Relaxed point defects in NbNiGe (Pnma)

Each is one defect in a periodic cell, named by the atoms that it adds and removes. Nearby atoms may have rearranged, and its site needn't be the most stable one. Unless it was free, the lattice is the bulk crystal's, which may come from another functional.

One interstitial He atom (Ge8HeNb8Ni8), relaxed in r2SCAN with the lattice free:
25
Lattice="12.7408 0.0002 0.1776 19.1111 3.725 0.2663 19.214 0.0002 7.579" pbc="T T T"
Ni 21.298 2.837 0.824
Ni 27.769 2.837 0.802
Ge 17.387 2.837 1.224
Ge 23.75 2.837 1.227
Nb 12.906 0.963 1.396
Nb 19.277 0.986 1.485
Nb 16.068 0.974 2.6
Nb 22.439 0.976 2.689
Ge 26.835 2.837 3.006
Ge 33.253 2.837 3.252
Ni 24.482 2.837 3.44
Ni 30.903 2.837 3.634
Ni 20.176 0.941 4.408
Ni 26.546 1.008 4.497
Ge 17.799 0.943 4.753
Ge 24.169 1.007 4.842
Nb 28.481 2.837 5.043
Nb 34.962 2.837 5.362
Nb 31.963 2.837 6.438
Nb 38.191 2.837 6.585
He 42.278 2.838 6.636
Ge 27.417 1.012 6.786
Ge 33.787 0.938 6.875
Ni 29.79 0.819 7.249
Ni 36.16 1.131 7.337
